Relaxed structures: Fm-3m MgO(100) on P21/c Ag2SiS3(001)

5 cells of MgO(100) on 1 of Ag2SiS3(001), with [031] along [100]; the film is strained by −0.1% and −0.4% in the plane and +0.4% along its normal. The learned potential PET-MAD placed the film on the substrate, for up to three pairs of terminations. DFT then relaxed up to 6 Å on each side of the interface, with the rest of the substrate held and the rest of the film rigid, and the same atoms of each slab alone.

The interface (16 Ag, 45 Mg, 45 O, 24 S and 8 Si atoms), relaxed in r2SCAN+rVV10:
138
Lattice="6.5875 0 0 0 6.6115 0 0 0 56" pbc="T T F"
Ag 1.052 6.537 7.615
S 6.018 1.668 7.692
S 2.569 4.672 7.835
Ag 0.326 3.821 8.623
S 3.085 1.165 9.397
Si 5.247 1.034 9.532
Si 3.2 5.605 9.602
S 5.347 5.491 9.845
Ag 1.731 2.574 10.987
S 5.893 2.005 11.282
S 2.252 4.991 11.376
Ag 0.806 0.223 12.505
Ag 4.195 3.529 12.474
S 2.739 1.676 13.601
S 5.68 5.317 13.653
Ag 3.27 5.88 14.133
S 6.185 2.176 15.094
Si 1.756 2.28 15.353
Si 6.295 4.332 15.39
S 1.866 4.436 15.65
Ag 4.781 0.731 16.61
S 2.371 1.294 17.09
S 5.312 4.935 17.142
Ag 0.658 6.388 18.238
Ag 3.855 3.083 18.269
S 5.789 1.629 19.366
S 2.142 4.6 19.418
Ag 6.32 4.037 19.897
S 2.647 1.13 20.858
Si 4.806 1.026 21.117
Si 2.757 5.585 21.155
S 4.916 5.482 21.414
Ag 1.243 2.574 22.375
S 5.421 2.011 22.855
S 1.774 4.982 22.906
Ag 0.318 0.223 24.034
Ag 3.708 3.529 24.003
S 2.264 1.676 25.116
S 5.196 5.321 25.178
Ag 2.776 5.87 25.586
S 5.713 2.191 26.631
Si 1.288 2.292 26.873
Si 5.819 4.348 26.927
S 1.404 4.455 27.136
Ag 4.175 0.636 27.988
S 1.839 1.319 28.644
S 4.996 5.005 28.731
Ag 3.365 3.215 29.155
O 3.385 3.322 31.547
Mg 0.096 0.015 31.614
O 2.077 0.677 31.645
O 6.01 1.998 31.595
Mg 1.384 2.644 31.615
Mg 5.394 4.001 31.595
O 0.77 4.645 31.607
O 4.698 5.97 31.638
Mg 4.055 1.315 31.663
Mg 2.72 5.33 31.656
O 0.094 0.017 33.73
Mg 2.067 0.679 33.732
O 4.046 1.349 33.735
Mg 6.024 2.001 33.72
O 1.416 2.665 33.721
Mg 3.389 3.323 33.734
O 5.361 3.979 33.716
Mg 0.752 4.644 33.72
O 2.733 5.296 33.734
Mg 4.711 5.963 33.729
Mg 0.095 0.017 35.832
O 2.072 0.678 35.831
Mg 4.049 1.339 35.834
O 6.025 2.001 35.83
Mg 1.412 2.662 35.833
O 3.389 3.322 35.833
Mg 5.366 3.983 35.832
O 0.753 4.644 35.829
Mg 2.729 5.305 35.834
O 4.706 5.966 35.831
O 0.095 0.017 37.936
Mg 2.072 0.678 37.936
O 4.048 1.339 37.936
Mg 6.024 2 37.936
O 1.413 2.661 37.936
Mg 3.389 3.322 37.936
O 5.365 3.983 37.936
Mg 0.754 4.645 37.936
O 2.73 5.306 37.936
Mg 4.707 5.967 37.936
Mg 0.095 0.017 40.036
O 2.072 0.678 40.036
Mg 4.048 1.339 40.036
O 6.024 2 40.036
Mg 1.413 2.661 40.036
O 3.389 3.322 40.036
Mg 5.365 3.983 40.036
O 0.754 4.645 40.036
Mg 2.73 5.306 40.036
O 4.707 5.967 40.036
O 0.095 0.017 42.137
Mg 2.072 0.678 42.137
O 4.048 1.339 42.137
Mg 6.024 2 42.137
O 1.413 2.661 42.137
Mg 3.389 3.322 42.137
O 5.365 3.983 42.137
Mg 0.754 4.645 42.137
O 2.73 5.306 42.137
Mg 4.707 5.967 42.137
Mg 0.093 0.018 44.239
O 2.07 0.678 44.222
Mg 4.045 1.34 44.239
O 6.022 2.001 44.222
Mg 1.41 2.662 44.239
O 3.387 3.323 44.222
Mg 5.363 3.985 44.239
O 0.752 4.645 44.222
Mg 2.728 5.307 44.239
O 4.705 5.968 44.222
O 0.092 0.018 46.318
Mg 2.068 0.679 46.336
O 4.044 1.34 46.318
Mg 6.021 2.001 46.336
O 1.409 2.662 46.318
Mg 3.386 3.324 46.336
O 5.362 3.985 46.318
Mg 0.751 4.646 46.336
O 2.727 5.307 46.318
Mg 4.703 5.968 46.336
Mg 0.092 0.018 48.427
O 2.068 0.679 48.443
Mg 4.044 1.341 48.427
O 6.021 2.002 48.443
Mg 1.409 2.663 48.427
O 3.386 3.324 48.443
Mg 5.362 3.985 48.427
O 0.751 4.646 48.443
Mg 2.727 5.308 48.427
O 4.703 5.968 48.443

The strained slab of Fm-3m MgO(100) alone (45 Mg and 45 O atoms), relaxed in r2SCAN+rVV10:
90
Lattice="6.5875 0 0 0 6.6115 0 0 0 30.24" pbc="T T F"
Mg 0.107 0.019 6.724
O 2.083 0.681 6.684
Mg 4.059 1.342 6.724
O 6.036 2.003 6.684
Mg 1.424 2.664 6.724
O 3.401 3.325 6.684
Mg 5.377 3.986 6.724
O 0.766 4.648 6.684
Mg 2.742 5.309 6.724
O 4.718 5.97 6.684
O 0.107 0.019 8.815
Mg 2.083 0.681 8.808
O 4.059 1.342 8.815
Mg 6.036 2.003 8.808
O 1.424 2.664 8.815
Mg 3.401 3.325 8.808
O 5.377 3.986 8.815
Mg 0.766 4.648 8.808
O 2.742 5.309 8.815
Mg 4.718 5.97 8.808
Mg 0.107 0.019 10.916
O 2.083 0.681 10.916
Mg 4.059 1.342 10.916
O 6.036 2.003 10.916
Mg 1.424 2.664 10.916
O 3.401 3.325 10.916
Mg 5.377 3.986 10.916
O 0.766 4.647 10.916
Mg 2.742 5.309 10.916
O 4.718 5.97 10.916
O 0.107 0.019 13.02
Mg 2.083 0.68 13.02
O 4.059 1.342 13.02
Mg 6.036 2.003 13.02
O 1.425 2.664 13.02
Mg 3.401 3.325 13.02
O 5.377 3.986 13.02
Mg 0.766 4.647 13.02
O 2.742 5.309 13.02
Mg 4.718 5.97 13.02
Mg 0.107 0.019 15.12
O 2.083 0.68 15.12
Mg 4.059 1.342 15.12
O 6.036 2.003 15.12
Mg 1.425 2.664 15.12
O 3.401 3.325 15.12
Mg 5.377 3.986 15.12
O 0.766 4.647 15.12
Mg 2.742 5.309 15.12
O 4.718 5.97 15.12
O 0.107 0.019 17.221
Mg 2.083 0.68 17.221
O 4.059 1.342 17.221
Mg 6.036 2.003 17.221
O 1.425 2.664 17.221
Mg 3.401 3.325 17.221
O 5.377 3.986 17.221
Mg 0.766 4.647 17.221
O 2.742 5.309 17.221
Mg 4.718 5.97 17.221
Mg 0.105 0.021 19.323
O 2.081 0.681 19.306
Mg 4.057 1.343 19.323
O 6.034 2.003 19.306
Mg 1.422 2.665 19.323
O 3.399 3.326 19.306
Mg 5.375 3.987 19.323
O 0.764 4.648 19.306
Mg 2.74 5.31 19.323
O 4.716 5.97 19.306
O 0.104 0.021 21.401
Mg 2.08 0.682 21.42
O 4.056 1.343 21.401
Mg 6.033 2.004 21.42
O 1.421 2.665 21.401
Mg 3.398 3.326 21.42
O 5.374 3.987 21.401
Mg 0.763 4.649 21.42
O 2.739 5.31 21.401
Mg 4.715 5.971 21.42
Mg 0.103 0.021 23.511
O 2.08 0.682 23.526
Mg 4.056 1.344 23.511
O 6.032 2.004 23.526
Mg 1.421 2.666 23.511
O 3.397 3.327 23.526
Mg 5.373 3.988 23.511
O 0.762 4.649 23.526
Mg 2.738 5.311 23.511
O 4.715 5.971 23.526

The interface (16 Ag, 45 Mg, 45 O, 24 S and 8 Si atoms), relaxed in r2SCAN+rVV10:
138
Lattice="6.5875 0 0 0 6.6115 0 0 0 56" pbc="T T F"
Ag 4.303 3.221 7.612
S 2.569 4.848 7.747
S 6.163 1.689 7.773
Ag 0.416 3.919 8.614
S 3.099 1.187 9.404
Si 5.276 1.073 9.57
Si 3.235 5.642 9.566
S 5.388 5.536 9.84
Ag 1.721 2.577 10.988
S 5.896 2.011 11.342
S 2.267 4.996 11.321
Ag 0.806 0.223 12.511
Ag 4.195 3.529 12.479
S 2.739 1.676 13.607
S 5.68 5.317 13.659
Ag 3.27 5.88 14.139
S 6.185 2.176 15.099
Si 1.756 2.28 15.358
Si 6.295 4.332 15.396
S 1.866 4.436 15.655
Ag 4.781 0.731 16.616
S 2.371 1.294 17.096
S 5.312 4.935 17.147
Ag 0.658 6.388 18.244
Ag 3.855 3.083 18.275
S 5.789 1.629 19.371
S 2.142 4.6 19.423
Ag 6.32 4.037 19.903
S 2.647 1.13 20.863
Si 4.806 1.026 21.123
Si 2.757 5.585 21.16
S 4.916 5.482 21.419
Ag 1.243 2.574 22.38
S 5.421 2.011 22.86
S 1.774 4.982 22.912
Ag 0.318 0.223 24.039
Ag 3.708 3.529 24.008
S 2.246 1.694 25.151
S 5.179 5.339 25.158
Ag 2.76 5.884 25.586
S 5.696 2.212 26.639
Si 1.264 2.319 26.904
Si 5.799 4.376 26.911
S 1.379 4.485 27.142
Ag 4.166 0.63 27.98
S 1.934 1.483 28.699
S 4.85 4.919 28.697
Ag 0.14 6.484 29.159
O 2.829 1.236 31.645
Mg 0.868 1.934 31.607
O 5.46 2.551 31.604
Mg 3.484 3.228 31.62
O 1.509 3.903 31.61
Mg 6.102 4.52 31.616
O 0.192 6.531 31.554
Mg 4.78 0.591 31.669
O 4.143 5.218 31.653
Mg 2.192 5.862 31.664
O 4.812 0.582 33.742
Mg 2.823 1.249 33.736
O 0.846 1.901 33.724
Mg 5.462 2.568 33.727
O 3.485 3.227 33.737
Mg 1.508 3.888 33.726
O 6.124 4.553 33.727
Mg 4.146 5.207 33.738
O 2.158 5.875 33.741
Mg 0.192 6.534 33.741
Mg 4.803 0.585 35.841
O 2.826 1.245 35.837
Mg 0.849 1.907 35.839
O 5.462 2.568 35.836
Mg 3.485 3.228 35.838
O 1.508 3.888 35.836
Mg 6.121 4.55 35.839
O 4.144 5.212 35.838
Mg 2.167 5.872 35.841
O 0.191 6.534 35.839
O 4.803 0.584 37.943
Mg 2.826 1.245 37.943
O 0.85 1.906 37.943
Mg 5.461 2.567 37.943
O 3.485 3.228 37.943
Mg 1.509 3.889 37.943
O 6.12 4.551 37.943
Mg 4.144 5.212 37.943
O 2.167 5.873 37.943
Mg 0.191 6.534 37.943
Mg 4.803 0.584 40.043
O 2.826 1.245 40.043
Mg 0.85 1.906 40.043
O 5.461 2.567 40.043
Mg 3.485 3.228 40.043
O 1.509 3.889 40.043
Mg 6.12 4.551 40.043
O 4.144 5.212 40.043
Mg 2.167 5.873 40.043
O 0.191 6.534 40.043
O 4.803 0.584 42.143
Mg 2.826 1.245 42.143
O 0.85 1.906 42.143
Mg 5.461 2.567 42.143
O 3.485 3.228 42.143
Mg 1.509 3.889 42.143
O 6.12 4.551 42.143
Mg 4.144 5.212 42.143
O 2.167 5.873 42.143
Mg 0.191 6.534 42.143
Mg 4.8 0.583 44.246
O 2.824 1.244 44.229
Mg 0.848 1.905 44.246
O 5.459 2.567 44.229
Mg 3.483 3.227 44.246
O 1.507 3.889 44.229
Mg 6.118 4.55 44.246
O 4.142 5.211 44.229
Mg 2.165 5.872 44.246
O 0.189 6.533 44.229
O 4.799 0.583 46.324
Mg 2.823 1.244 46.343
O 0.847 1.905 46.324
Mg 5.458 2.566 46.343
O 3.482 3.227 46.324
Mg 1.506 3.888 46.343
O 6.117 4.55 46.324
Mg 4.141 5.21 46.343
O 2.164 5.872 46.324
Mg 0.188 6.533 46.343
Mg 4.799 0.582 48.434
O 2.823 1.243 48.449
Mg 0.847 1.904 48.434
O 5.458 2.566 48.449
Mg 3.482 3.226 48.434
O 1.505 3.888 48.449
Mg 6.116 4.549 48.434
O 4.14 5.21 48.449
Mg 2.164 5.871 48.434
O 0.188 6.532 48.449
